Relaxed surfaces of MnAlGe (P4/nmm)

Miller indices refer to the conventional cell with roughly a = 3.9 Å, c = 5.9 Å. A slab's termination, or an adsorbate's site, needn't be the most stable one. Unless it was free, the lattice is the bulk crystal's, which may come from another functional.

A (113) slab (14 Al, 14 Ge and 14 Mn atoms, net moment 42.2 μB), relaxed in r2SCAN:
42
Lattice="5.457 0 0 2.7285 10.138 0 0 0 25.2237" pbc="T T F"
Ge 1.364 1.344 7.114
Al 4.093 1.317 7.14
Mn 2.731 3.454 7.697
Mn 5.454 3.454 7.697
Ge 6.821 5.594 8.135
Al 4.093 5.644 8.366
Al 4.093 9.315 8.663
Ge 6.822 9.305 8.664
Mn 2.73 1.304 9.478
Mn 5.456 1.304 9.478
Ge 4.093 3.409 9.954
Al 1.364 3.572 10.002
Al 6.821 7.051 10.213
Ge 4.093 7.168 10.373
Mn 2.716 9.199 10.995
Mn 5.47 9.198 10.995
Ge 1.364 1.169 11.599
Al 4.093 1.229 11.707
Al 4.092 4.93 11.948
Ge 1.364 4.999 12.045
Mn 2.725 7.058 12.612
Mn 5.461 7.058 12.612
Ge 6.821 9.117 13.179
Al 4.093 9.186 13.275
Al 1.364 2.749 13.517
Ge 4.093 2.809 13.625
Mn 2.716 4.918 14.229
Mn 5.469 4.918 14.228
Ge 4.092 6.948 14.851
Al 6.821 7.065 15.011
Al 4.093 0.407 15.222
Ge 1.364 0.57 15.269
Mn 2.727 2.675 15.746
Mn 5.458 2.674 15.746
Ge 1.364 4.811 16.56
Al 4.093 4.802 16.561
Al 4.093 8.472 16.858
Ge 6.821 8.522 17.088
Mn 2.726 0.524 17.526
Mn 5.46 0.524 17.527
Ge 4.093 2.634 18.11
Al 1.364 2.662 18.083

A (112) slab (12 Al, 12 Ge and 12 Mn atoms, net moment 34 μB), relaxed in r2SCAN:
36
Lattice="5.457 0 0 0 8.0967 0 0 0 24.759" pbc="T T F"
Al 4.093 2.183 7.127
Ge 1.364 2.265 7.138
Mn 2.743 4.391 7.261
Mn 5.443 4.391 7.261
Ge 1.364 6.539 7.295
Al 4.093 6.653 7.492
Al 1.364 0.308 9.008
Ge 4.093 0.435 9.155
Mn 0.008 2.551 9.423
Mn 2.721 2.551 9.423
Ge 4.093 4.705 9.482
Al 1.364 4.866 9.502
Al 4.093 6.596 11.134
Ge 1.364 6.681 11.222
Mn 0.003 0.711 11.37
Mn 2.726 0.711 11.37
Ge 1.364 2.892 11.521
Al 4.093 2.958 11.612
Al 1.364 4.782 13.147
Ge 4.093 4.848 13.238
Mn 2.731 7.028 13.389
Mn 5.454 7.028 13.389
Ge 4.093 1.059 13.537
Al 1.364 1.144 13.625
Al 4.093 2.874 15.257
Ge 1.364 3.035 15.277
Mn 2.736 5.188 15.336
Mn 5.449 5.188 15.336
Ge 1.364 7.305 15.604
Al 4.093 7.431 15.751
Al 1.364 1.087 17.267
Ge 4.093 1.201 17.464
Mn 0.014 3.349 17.498
Mn 2.714 3.349 17.498
Ge 4.093 5.475 17.621
Al 1.364 5.556 17.632

A (211) slab (14 Al, 14 Ge and 14 Mn atoms, net moment 39.2 μB), relaxed in r2SCAN:
42
Lattice="7.1181 0 0 -2.9346 7.5462 0 0 0 25.7214" pbc="T T F"
Al 4.798 5.37 7.433
Mn 2.139 4.711 7.471
Ge -0.249 4.007 7.704
Ge 1.343 0.268 7.849
Mn 3.139 7.124 8.329
Al 0.546 6.55 8.495
Al 2.549 2.423 8.822
Mn 0.034 2.004 9.132
Ge 4.734 1.369 9.37
Ge 3.476 4.943 9.701
Mn 1.068 4.34 10.03
Al -1.464 3.805 10.19
Al -2.435 7.299 10.43
Mn 2.099 6.738 10.82
Ge -0.336 6.132 11.107
Ge 1.408 2.174 11.3
Mn 6.066 1.569 11.634
Al 3.542 1.021 11.876
Al 2.543 4.5 12.183
Mn -0.008 3.943 12.458
Ge 4.657 3.336 12.789
Ge 3.507 6.936 12.932
Mn 1.054 6.329 13.264
Al -1.497 5.772 13.539
Al 0.439 1.705 13.846
Mn 5.033 1.157 14.088
Ge 2.573 0.552 14.422
Ge 1.381 4.141 14.615
Mn -1.053 3.534 14.901
Al 3.481 2.973 15.291
Al 2.51 6.467 15.531
Mn -0.023 5.932 15.691
Ge 4.688 5.329 16.021
Ge 6.365 1.357 16.352
Mn 3.946 0.722 16.59
Al 1.431 0.303 16.899
Al 0.5 3.722 17.226
Mn 5.025 3.148 17.392
Ge 2.637 2.458 17.873
Ge 1.295 6.265 18.017
Al 3.366 4.902 18.288
Mn -1.094 5.561 18.25

A (211) slab (14 Al, 14 Ge and 14 Mn atoms, net moment 39.5 μB), relaxed in r2SCAN:
42
Lattice="7.1181 0 0 -2.9346 7.5462 0 0 0 25.7807" pbc="T T F"
Ge 1.311 0.309 7.026
Mn 3.094 7.055 7.508
Al 0.335 6.535 7.931
Al 2.487 2.457 8.066
Mn -0.007 1.989 8.321
Ge 4.67 1.373 8.54
Ge 3.474 4.902 8.656
Mn 1.083 4.392 9.171
Al -1.453 3.877 9.337
Al -2.428 7.263 9.611
Mn 2.086 6.748 10
Ge -0.36 6.106 10.41
Ge 1.387 2.191 10.503
Mn 6.063 1.566 10.828
Al 3.535 1.03 11.068
Al 2.585 4.523 11.287
Mn 0.004 3.942 11.69
Ge 4.668 3.344 11.966
Ge 3.503 6.933 12.117
Mn 1.065 6.331 12.494
Al -1.512 5.775 12.804
Al 0.466 1.711 12.976
Mn 5.007 1.155 13.287
Ge 2.569 0.553 13.663
Ge 1.404 4.141 13.815
Mn -1.049 3.543 14.091
Al 3.487 2.962 14.494
Al 2.537 6.455 14.712
Mn 0.01 5.92 14.953
Ge 4.685 5.295 15.278
Ge 6.432 1.38 15.371
Mn 3.986 0.738 15.78
Al 1.382 0.222 16.169
Al 0.407 3.609 16.444
Mn 4.99 3.093 16.609
Ge 2.599 2.583 17.124
Ge 1.402 6.113 17.241
Mn -1.039 5.497 17.459
Al 3.586 5.029 17.715
Al 5.737 0.951 17.85
Mn 2.978 0.431 18.273
Ge -2.357 7.176 18.755

A (311) slab (18 Al, 18 Ge and 18 Mn atoms, net moment 52 μB), relaxed in r2SCAN:
54
Lattice="7.1181 0 0 -0.8428 10.4649 0 0 0 25.5193" pbc="T T F"
Mn 4.215 7.36 7.369
Al -0.252 8.054 7.405
Ge 1.817 6.659 7.501
Ge 0.497 10.397 8.235
Mn 2.165 4.419 8.505
Al 4.764 4.961 8.49
Mn 5.218 9.637 8.575
Ge -0.205 3.642 8.68
Al 2.625 9.046 8.67
Al 2.548 1.946 9.513
Ge 5.572 7.272 9.599
Mn 0.029 1.448 9.776
Ge 4.732 0.787 9.903
Al 0.595 5.996 9.889
Mn 3.143 6.645 9.878
Ge 3.516 4.268 10.738
Al -0.345 9.497 10.695
Mn 1.076 3.646 11.011
Mn 4.185 8.875 10.997
Al 5.659 3.052 11.123
Ge 1.734 8.22 11.183
Ge 1.405 1.286 11.935
Al 4.642 6.452 12.001
Mn 6.071 0.629 12.17
Mn 2.09 5.852 12.189
Al 3.535 0.058 12.311
Ge -0.364 5.19 12.406
Ge 5.593 8.748 13.113
Al 2.537 3.415 13.208
Mn 0.001 2.843 13.349
Mn 3.139 8.086 13.331
Al 0.588 7.485 13.518
Ge 4.667 2.187 13.585
Ge 3.496 5.718 14.336
Al 0.414 0.421 14.396
Mn 1.045 5.062 14.522
Mn 4.154 10.292 14.508
Al 5.575 4.441 14.825
Ge 1.713 9.67 14.781
Ge 1.341 2.686 15.617
Mn 2.086 7.293 15.641
Al 4.634 7.941 15.631
Mn 6.043 2.025 15.743
Ge -0.343 6.665 15.921
Al 3.525 1.527 16.007
Al 2.604 4.891 16.849
Ge 5.435 10.295 16.84
Mn 0.012 4.301 16.944
Al 0.465 8.977 17.029
Mn 3.064 9.518 17.014
Ge 4.733 3.541 17.285
Ge 3.413 7.278 18.018
Al 5.482 5.884 18.114
Mn 1.014 6.578 18.15

A (105) slab (20 Al, 20 Ge and 20 Mn atoms, net moment 61.6 μB), relaxed in r2SCAN:
60
Lattice="3.8587 0 0 0 20.1993 0 0 0 28.5594" pbc="T T F"
Al 0 19.145 6.972
Ge 1.929 17.446 7.576
Al 0 15.683 8.199
Ge 1.929 13.904 8.683
Mn 1.929 19.853 8.652
Al 0 12.167 9.326
Mn 0 17.982 9.418
Ge 1.929 10.321 9.858
Mn 1.929 16.255 9.999
Ge 0 0.333 10.14
Al 0 8.502 10.469
Mn 0 14.532 10.558
Al 1.929 18.782 11.038
Ge 1.929 6.638 11.086
Mn 1.929 12.769 11.091
Mn 0 10.935 11.64
Ge 0 16.864 11.607
Al 0 4.817 11.697
Ge 1.929 3.098 12.243
Mn 1.929 9.065 12.212
Al 1.929 15.088 12.307
Al 0 1.211 12.562
Mn 0 7.196 12.838
Ge 0 13.238 12.754
Al 1.929 11.448 13.412
Ge 1.929 19.537 13.422
Mn 1.929 5.367 13.544
Ge 0 9.581 13.859
Al 0 17.647 13.965
Mn 0 3.541 14.12
Mn 1.929 1.701 14.44
Al 1.929 7.794 14.594
Ge 1.929 15.861 14.7
Mn 0 20.075 15.016
Ge 0 5.904 15.137
Al 0 13.993 15.148
Mn 1.929 18.245 15.722
Ge 1.929 12.204 15.805
Al 1.929 4.031 15.998
Ge 0 2.144 16.316
Al 0 10.353 16.252
Mn 0 16.376 16.348
Al 1.929 0.425 16.862
Mn 1.929 14.507 16.919
Ge 1.929 8.577 16.953
Al 0 6.66 17.522
Mn 0 12.672 17.468
Ge 0 18.804 17.474
Mn 1.929 10.909 18.002
Al 1.929 16.94 18.091
Ge 1.929 4.909 18.42
Mn 0 9.186 18.56
Ge 0 15.121 18.701
Mn 1.929 7.459 19.142
Al 1.929 13.274 19.233
Mn 0 5.589 19.908
Ge 0 11.538 19.877
Al 1.929 9.759 20.36
Ge 0 7.996 20.983
Al 1.929 6.297 21.587

A (214) slab (20 Al, 20 Ge and 20 Mn atoms, net moment 59.3 μB), relaxed in r2SCAN:
60
Lattice="8.6283 0 0 3.4513 9.1337 0 0 0 25.3036" pbc="T T F"
Ge 10.409 7.092 7.109
Mn 9.523 4.675 7.193
Al 4.319 7.724 7.62
Al 8.936 2.117 7.652
Ge 2.719 2.89 7.787
Mn 3.494 5.286 7.768
Ge 6.892 8.284 8.177
Mn 6.035 5.927 8.391
Al 5.135 3.452 8.654
Al 9.466 8.973 8.675
Ge 7.704 4.1 8.885
Mn 8.615 6.542 8.986
Ge 8.61 0.39 9.384
Mn 11.193 7.188 9.647
Al 2.589 1.199 9.738
Al 10.378 4.644 9.723
Mn 5.197 7.884 10.194
Ge 4.302 5.476 10.275
Ge 5.2 1.736 10.458
Mn 7.776 8.514 10.697
Al 7.788 2.512 10.929
Al 6.903 6.01 10.901
Mn 6.906 0.051 11.28
Ge 9.482 6.745 11.405
Ge 1.729 3.043 11.625
Mn 0.869 0.679 11.83
Al 4.316 3.76 12.098
Al 3.446 7.338 12.083
Mn 3.452 1.298 12.359
Ge 6.045 8.044 12.562
Ge 6.898 4.34 12.741
Mn 6.039 1.952 12.945
Al 9.497 5.046 13.22
Al 8.626 8.624 13.206
Mn 8.622 2.572 13.474
Ge 7.762 0.208 13.679
Ge 3.46 5.64 13.898
Mn 2.585 3.2 14.023
Al 1.703 0.739 14.374
Al 6.039 6.374 14.402
Mn 5.166 3.87 14.606
Ge 4.291 1.515 14.845
Ge 8.641 6.909 15.028
Mn 7.746 4.501 15.11
Al 6.902 2.051 15.566
Al 11.192 7.741 15.58
Mn 10.377 5.197 15.657
Ge 9.51 2.861 15.92
Mn 4.328 5.843 16.317
Ge 5.238 8.284 16.419
Al 3.477 3.412 16.628
Al 7.808 8.933 16.65
Mn 6.907 6.458 16.913
Ge 6.051 4.1 17.126
Ge 6.772 0.361 17.516
Mn 9.449 7.099 17.535
Al 0.556 1.134 17.652
Al 8.624 4.66 17.684
Mn 3.42 7.71 18.111
Ge 2.533 5.292 18.195

A (311) slab (18 Al, 18 Ge and 18 Mn atoms, net moment 52.8 μB), relaxed in r2SCAN:
54
Lattice="7.1181 0 0 -0.8428 10.4649 0 0 0 24.3665" pbc="T T F"
Ge 0.411 10.397 6.995
Mn 2.157 4.421 7.346
Al 4.759 4.992 7.406
Mn 5.165 9.568 7.364
Ge -0.231 3.682 7.49
Al 2.438 9.077 7.726
Al 2.494 1.905 8.269
Ge 5.598 7.297 8.252
Mn -0.014 1.444 8.576
Mn 3.17 6.701 8.576
Ge 4.684 0.788 8.711
Al 0.634 6.07 8.662
Al -0.329 9.466 9.476
Ge 3.473 4.299 9.597
Mn 1.067 3.637 9.837
Mn 4.184 8.89 9.833
Al 5.636 3.081 9.92
Ge 1.731 8.181 10.078
Ge 1.399 1.278 10.732
Al 4.672 6.483 10.742
Mn 6.059 0.632 10.998
Mn 2.104 5.864 11.03
Al 3.526 0.04 11.173
Ge -0.354 5.204 11.207
Ge 5.607 8.736 11.942
Al 2.554 3.435 11.971
Mn -0.022 2.837 12.163
Mn 3.16 8.087 12.204
Ge 4.649 2.187 12.425
Al 0.584 7.489 12.395
Al 0.454 0.419 13.193
Ge 3.491 5.72 13.159
Mn 1.034 5.06 13.337
Mn 4.197 10.292 13.368
Al 5.584 4.44 13.625
Ge 1.738 9.645 13.634
Ge 1.407 2.743 14.289
Al 4.62 7.843 14.446
Mn 6.072 2.034 14.534
Mn 2.07 7.287 14.529
Ge -0.335 6.624 14.769
Al 3.467 1.458 14.89
Al 2.503 4.854 15.705
Ge 5.571 10.136 15.655
Mn -0.032 4.223 15.79
Mn 3.151 9.48 15.79
Ge 4.658 3.626 16.114
Al 0.643 9.018 16.097
Al 0.699 1.847 16.64
Ge 3.369 7.241 16.876
Mn 5.091 1.356 17.002
Al 5.497 5.932 16.961
Mn 0.981 6.503 17.021
Ge 2.727 0.527 17.371

A (213) slab (16 Al, 16 Ge and 16 Mn atoms, net moment 45.8 μB), relaxed in r2SCAN:
48
Lattice="8.0967 0 0 1.8389 8.43 0 0 0 24.3295" pbc="T T F"
Mn 7.993 7.964 7.226
Al 2.22 6.8 7.44
Ge 0.263 0.907 7.549
Ge 4.088 0.94 7.477
Mn 6.252 2.236 7.827
Al 4.048 3.517 8.039
Al 8.474 3.42 8.441
Mn 6.245 4.779 8.637
Ge 4.224 6.139 8.683
Ge 8.338 6.06 8.904
Al 2.154 0.395 9.218
Mn 6.232 7.482 9.288
Al 6.693 0.323 9.713
Mn 4.404 1.667 9.981
Ge 2.295 3.055 10.009
Ge 6.539 2.97 10.366
Mn 4.392 4.358 10.607
Al 2.193 5.738 10.559
Al 6.645 5.623 11.082
Mn 4.405 7.012 11.207
Ge 2.259 8.327 11.349
Ge 6.559 8.277 11.687
Mn 2.565 1.2 11.85
Al 8.456 2.572 11.898
Al 4.8 2.484 12.431
Mn 2.595 3.856 12.48
Ge 8.536 5.209 12.642
Ge 4.74 5.159 12.98
Mn 2.593 6.474 13.123
Al 8.45 7.863 13.248
Mn 0.768 0.698 13.723
Al 4.806 7.748 13.771
Ge 6.718 2.087 13.964
Ge 2.864 2.002 14.32
Mn 0.756 3.389 14.348
Al 6.563 4.733 14.616
Mn 8.863 6.004 15.041
Al 3.006 4.662 15.111
Ge 6.758 7.426 15.426
Ge 2.775 7.347 15.647
Mn 7.011 0.278 15.693
Al 4.782 1.636 15.888
Al 1.112 1.539 16.291
Mn 7.004 2.82 16.503
Ge 4.897 4.149 16.78
Ge 1.072 4.116 16.852
Al 4.779 6.687 16.89
Mn 7.102 5.523 17.103

A (212) slab (14 Al, 14 Ge and 14 Mn atoms, net moment 41.6 μB), relaxed in r2SCAN with the first 15 atoms held:
42
Lattice="7.1181 0 0 -2.0918 8.3709 0 0 0 24.5943" pbc="T T F"
Al 0.382 6.321 10.58
Mn 3.98 0.105 10.728
Ge 5.397 2.238 10.823
Ge 1.518 0.379 11.38
Mn 2.935 2.512 11.476
Al 4.441 4.667 11.624
Al 0.382 2.764 12.074
Mn 1.889 4.919 12.223
Ge 3.305 7.051 12.318
Ge -0.574 5.193 12.875
Mn 0.843 7.325 12.97
Al 4.441 1.11 13.119
Al -1.709 7.577 13.569
Mn 1.889 1.361 13.718
Ge 3.305 3.494 13.813
Al 4.772 4.781 7.08
Al -0.656 6.953 7.404
Ge 0.294 0.959 7.682
Mn 3.957 7.171 7.728
Mn 4.976 1.275 8.349
Ge 1.596 7.432 8.288
Al -0.566 3.349 8.592
Al 2.421 1.47 8.974
Mn 3.943 3.629 9.229
Ge 5.349 5.784 9.467
Ge 1.544 3.982 9.797
Mn 2.91 6.072 10.014
Al 4.471 8.282 10.08
Ge 6.567 1.675 14.337
Mn 0.858 3.78 14.436
Al 2.38 5.916 14.707
Al 5.35 3.978 15.145
Mn -0.193 6.165 15.197
Ge 1.163 8.277 15.378
Mn 0.859 0.236 15.975
Ge 4.45 6.538 16.03
Al 2.401 2.443 16.234
Al 5.396 0.559 16.468
Mn -0.17 2.595 16.845
Ge 1.137 4.782 16.836
Ge 4.54 2.832 17.525
Mn 5.825 5.06 17.529

A (105) slab (20 Al, 20 Ge and 20 Mn atoms, net moment 68 μB), relaxed in r2SCAN:
60
Lattice="3.8587 0 0 0 20.1993 0 0 0 28.3553" pbc="T T F"
Ge 1.929 1.449 7.209
Al 0 19.874 7.636
Ge 1.929 17.959 8.152
Al 0 16.011 8.665
Mn 0 2.177 8.788
Ge 1.929 14.158 9.166
Mn 1.929 0.119 9.478
Al 0 12.301 9.708
Mn 0 18.398 9.9
Ge 1.929 10.403 10.206
Al 1.929 2.689 10.547
Mn 1.929 16.531 10.459
Al 0 8.542 10.753
Ge 0 0.617 11.014
Mn 0 14.659 10.995
Ge 1.929 6.625 11.355
Mn 1.929 12.789 11.511
Al 1.929 18.932 11.715
Al 0 4.669 11.8
Mn 0 10.933 12.02
Ge 0 17.015 12.108
Mn 1.929 9.061 12.539
Al 1.929 15.174 12.769
Ge 1.929 3.012 13.017
Mn 0 7.187 13.054
Ge 0 13.271 13.167
Al 0 1.147 13.459
Mn 1.929 5.39 13.751
Al 1.929 11.444 13.819
Ge 1.929 19.579 14.148
Ge 0 9.548 14.208
Al 0 17.683 14.537
Mn 0 3.538 14.604
Al 1.929 7.781 14.897
Ge 1.929 15.856 15.188
Mn 1.929 1.741 15.301
Ge 0 5.916 15.339
Al 0 13.953 15.587
Mn 0 20.066 15.816
Ge 1.929 12.112 16.247
Mn 1.929 18.194 16.335
Al 1.929 4.259 16.555
Al 0 10.195 16.641
Mn 0 16.338 16.844
Ge 0 2.303 17
Ge 1.929 8.311 17.341
Mn 1.929 14.468 17.361
Al 1.929 0.385 17.603
Al 0 6.238 17.808
Mn 0 12.596 17.896
Ge 0 18.724 18.15
Mn 1.929 10.729 18.456
Al 1.929 16.826 18.647
Mn 0 8.809 18.877
Ge 0 14.97 19.189
Mn 1.929 6.751 19.567
Al 1.929 13.116 19.69
Ge 0 11.168 20.203
Al 1.929 9.253 20.719
Ge 0 7.479 21.146

A (214) slab (20 Al, 20 Ge and 20 Mn atoms, net moment 57.3 μB), relaxed in r2SCAN:
60
Lattice="8.6283 0 0 3.4513 9.1337 0 0 0 25.4651" pbc="T T F"
Al 4.354 7.742 7.22
Mn 3.425 5.258 7.338
Ge 2.742 2.911 7.376
Ge 6.924 8.269 7.699
Mn 6.053 5.912 7.903
Al 5.18 3.439 8.189
Al 9.498 8.984 8.256
Mn 8.667 6.546 8.423
Ge 7.725 4.145 8.479
Ge 8.602 0.459 8.82
Al 10.277 4.583 9.098
Mn 11.179 7.186 9.081
Al 2.584 1.201 9.206
Mn 5.183 7.876 9.726
Ge 4.305 5.476 9.777
Ge 5.205 1.717 10.006
Mn 7.759 8.518 10.248
Al 7.785 2.521 10.419
Al 6.926 5.962 10.398
Mn 6.938 0.026 10.788
Ge 9.473 6.728 10.893
Ge 1.74 3.081 11.146
Mn 0.875 0.718 11.321
Al 4.326 3.759 11.616
Al 3.436 7.336 11.58
Mn 3.451 1.331 11.879
Ge 6.044 8.059 12.069
Ge 6.894 4.334 12.287
Mn 6.053 1.945 12.457
Al 8.641 8.622 12.707
Al 9.479 5.067 12.758
Mn 8.615 2.61 13.009
Ge 7.774 0.221 13.179
Ge 3.447 5.63 13.396
Mn 2.589 3.224 13.586
Al 1.714 0.796 13.849
Al 6.056 6.352 13.885
Mn 5.165 3.836 14.144
Ge 4.3 1.473 14.319
Ge 8.646 6.961 14.572
Mn 7.73 4.528 14.677
Al 6.883 2.034 15.046
Al 11.193 7.727 15.067
Mn 10.36 5.171 15.217
Ge 9.464 2.838 15.459
Mn 4.308 5.812 15.739
Ge 5.186 8.213 15.688
Al 3.456 3.354 16.259
Mn 6.94 6.503 16.384
Al 7.842 9.106 16.367
Ge 6.066 4.096 16.645
Ge 6.943 0.41 16.987
Mn 9.453 7.142 17.042
Al 8.622 4.704 17.209
Al 0.86 1.116 17.276
Mn 3.438 7.777 17.562
Ge 2.567 5.419 17.766
Ge 3.298 1.643 18.089
Mn 6.066 8.431 18.127
Al 5.137 5.947 18.245

A (104) slab (16 Al, 16 Ge and 16 Mn atoms, net moment 49.6 μB), relaxed in r2SCAN:
48
Lattice="3.8587 0 0 0 16.5532 0 0 0 28.0803" pbc="T T F"
Al 0 15.827 6.991
Ge 1.929 14.178 7.713
Al 0 12.46 8.454
Mn 1.929 0.101 8.624
Ge 1.929 10.719 9.063
Mn 0 14.843 9.515
Al 0 9.026 9.842
Ge 0 0.886 10.063
Mn 1.929 13.177 10.211
Ge 1.929 7.198 10.587
Mn 0 11.499 10.88
Al 1.929 15.756 11.084
Al 0 5.432 11.315
Mn 1.929 9.735 11.53
Ge 0 13.88 11.781
Ge 1.929 3.757 11.977
Mn 0 7.901 12.268
Al 0 1.895 12.43
Al 1.929 12.15 12.591
Mn 1.929 6.103 13.115
Ge 0 10.327 13.16
Ge 1.929 0.093 13.421
Mn 0 4.321 13.815
Al 1.929 8.599 13.989
Al 0 14.801 14.091
Mn 1.929 2.526 14.265
Ge 0 6.753 14.659
Ge 1.929 13.073 14.92
Mn 0 0.743 14.966
Al 0 11.25 15.49
Al 1.929 4.951 15.651
Mn 1.929 15.499 15.812
Ge 0 3.09 16.103
Ge 1.929 9.519 16.3
Mn 0 13.664 16.55
Al 1.929 1.414 16.765
Al 0 7.644 16.996
Mn 1.929 11.901 17.2
Ge 0 16.202 17.493
Mn 0 10.223 17.87
Ge 1.929 5.961 18.017
Al 1.929 14.374 18.238
Mn 1.929 8.557 18.566
Ge 0 12.681 19.017
Mn 0 6.745 19.456
Al 1.929 10.94 19.626
Ge 0 9.221 20.367
Al 1.929 7.572 21.09

A (312) slab (20 Al, 20 Ge and 20 Mn atoms, net moment 58.1 μB), relaxed in r2SCAN:
60
Lattice="8.0967 0 0 0.741 9.7358 0 0 0 25.578" pbc="T T F"
Mn 8.037 1.43 7.058
Ge 8.644 8.624 7.088
Al 4.005 3.667 7.611
Ge 2.028 2.326 8.048
Ge 5.992 2.211 8.207
Mn 6.242 4.788 8.226
Al 6.651 7.526 8.195
Mn 2.599 9.535 8.22
Al 2.127 7.049 8.467
Al 4.113 0.723 9.115
Ge 8.394 5.526 9.216
Mn 8.114 3.01 9.436
Ge 4.071 5.483 9.397
Al 7.668 0.354 9.477
Mn 4.431 7.927 9.465
Al 2.257 3.958 10.322
Mn 1.85 1.368 10.545
Ge 6.556 8.795 10.506
Al 5.851 3.64 10.621
Mn 6.255 6.254 10.572
Ge 2.277 8.599 10.656
Ge 4.007 2.234 11.522
Al 8.502 7.154 11.492
Ge 7.779 2.05 11.744
Mn 8.105 4.588 11.669
Mn 4.428 9.469 11.709
Al 4.023 6.862 11.824
Al 5.932 0.653 12.667
Mn 1.839 2.926 12.749
Ge 2.164 5.456 12.689
Mn 6.257 7.779 12.829
Al 1.423 0.316 12.911
Ge 5.933 5.249 12.889
Al 4.073 3.843 13.754
Ge 8.415 8.655 13.834
Mn 3.668 1.236 13.869
Mn 8.088 6.117 13.909
Al 7.692 3.552 14.086
Ge 4.09 8.472 14.056
Ge 5.819 2.106 14.922
Mn 1.841 4.452 15.006
Al 2.245 7.066 14.957
Mn 6.247 9.337 15.033
Ge 1.541 1.911 15.072
Al 5.84 6.748 15.256
Al 7.784 0.616 16.101
Mn 3.665 2.779 16.113
Mn 8.08 7.695 16.142
Ge 4.026 5.222 16.181
Ge 7.799 5.179 16.362
Al 3.242 0.247 16.463
Al 5.97 3.656 17.111
Mn 5.497 1.17 17.358
Al 1.446 3.179 17.383
Mn 1.854 5.918 17.352
Ge 2.105 8.494 17.371
Ge 6.069 8.379 17.53
Al 4.092 7.038 17.967
Ge 7.55 2.081 18.49
Mn 8.156 9.275 18.52

A (213) slab (16 Al, 16 Ge and 16 Mn atoms, net moment 46 μB), relaxed in r2SCAN:
48
Lattice="8.0967 0 0 1.8389 8.43 0 0 0 24.4693" pbc="T T F"
Ge 0.258 0.961 7
Mn 6.202 2.099 7.322
Al 4.01 3.512 7.554
Al 8.471 3.397 7.93
Mn 6.242 4.797 7.937
Ge 4.124 6.115 8.123
Ge 8.37 6.064 8.277
Al 2.186 0.483 8.547
Mn 6.249 7.528 8.538
Al 6.751 0.216 8.964
Mn 4.403 1.66 9.353
Ge 2.301 3.056 9.499
Ge 6.513 2.962 9.774
Al 2.149 5.735 9.953
Mn 4.4 4.353 10.081
Al 6.691 5.62 10.42
Mn 4.394 7.011 10.604
Ge 2.262 8.364 10.748
Ge 6.571 8.274 11.035
Mn 2.553 1.217 11.261
Al 8.435 2.577 11.351
Al 4.795 2.455 11.84
Mn 2.565 3.864 11.957
Ge 8.512 5.195 12.068
Ge 4.744 5.16 12.402
Mn 2.595 6.491 12.512
Al 8.461 7.9 12.63
Al 4.821 7.778 13.118
Mn 0.768 0.708 13.208
Ge 6.685 2.081 13.434
Ge 2.898 1.991 13.722
Mn 0.766 3.344 13.865
Al 6.565 4.735 14.049
Mn 8.857 6.002 14.389
Al 3.011 4.62 14.517
Ge 6.744 7.393 14.696
Ge 2.859 7.299 14.97
Mn 7.015 0.264 15.117
Al 4.666 1.709 15.506
Al 1.135 1.442 15.922
Mn 7.008 2.827 15.931
Ge 4.886 4.29 16.193
Ge 1.035 4.239 16.346
Mn 7.015 5.558 16.532
Al 4.786 6.957 16.54
Al 9.247 6.843 16.916
Mn 7.054 8.256 17.147
Ge 3.062 0.964 17.469

A (104) slab (16 Al, 16 Ge and 16 Mn atoms, net moment 54.4 μB), relaxed in r2SCAN:
48
Lattice="3.8587 0 0 0 16.5532 0 0 0 27.8811" pbc="T T F"
Ge 1.929 1.657 7.137
Al 0 16.474 7.697
Ge 1.929 14.61 8.351
Mn 0 2.492 8.668
Al 0 12.718 9.01
Mn 1.929 0.51 9.501
Ge 1.929 10.885 9.624
Mn 0 15.18 10.068
Al 0 9.089 10.307
Al 1.929 3.171 10.393
Mn 1.929 13.354 10.764
Ge 0 1.131 10.999
Ge 1.929 7.209 11.027
Mn 0 11.542 11.425
Al 0 5.288 11.593
Al 1.929 15.849 11.827
Mn 1.929 9.711 12.058
Ge 0 13.967 12.365
Mn 0 7.877 12.688
Ge 1.929 3.701 12.831
Al 1.929 12.177 13.155
Al 0 1.866 13.392
Mn 1.929 6.116 13.479
Ge 0 10.307 13.687
Ge 1.929 0.138 14.194
Mn 0 4.328 14.402
Al 1.929 8.578 14.489
Al 0 14.821 14.726
Ge 0 6.743 15.05
Mn 1.929 2.568 15.194
Ge 1.929 13.031 15.516
Mn 0 0.733 15.824
Al 0 11.148 16.055
Al 1.929 5.156 16.288
Mn 1.929 15.456 16.456
Ge 0 3.235 16.855
Ge 1.929 9.313 16.882
Mn 0 13.644 17.118
Al 0 7.274 17.488
Al 1.929 1.355 17.574
Mn 1.929 11.818 17.813
Ge 0 16.112 18.257
Mn 0 9.934 18.38
Al 1.929 14.28 18.871
Mn 1.929 7.952 19.214
Ge 0 12.388 19.53
Al 1.929 10.524 20.184
Ge 0 8.787 20.744

A (101) slab (8 Al, 8 Ge and 8 Mn atoms, net moment 20.1 μB), relaxed in r2SCAN:
24
Lattice="3.8587 0 0 0 7.1181 0 0 0 26.9278" pbc="T T F"
Al 1.929 1.487 7.404
Mn 1.929 6.081 7.898
Ge 1.929 3.728 8.448
Ge 0 0.292 8.651
Mn 0 5.017 9.498
Al 0 2.508 9.944
Al 1.929 6.507 10.476
Mn 1.929 3.957 11.064
Ge 1.929 1.533 11.725
Ge 0 5.374 11.986
Mn 0 2.923 12.648
Al 0 0.392 13.291
Al 1.929 4.431 13.637
Mn 1.929 1.901 14.28
Ge 1.929 6.567 14.942
Ge 0 3.29 15.203
Mn 0 0.867 15.864
Al 0 5.435 16.452
Al 1.929 2.316 16.984
Mn 1.929 6.924 17.43
Ge 1.929 4.531 18.277
Ge 0 1.095 18.479
Mn 0 5.86 19.03
Al 0 3.336 19.524
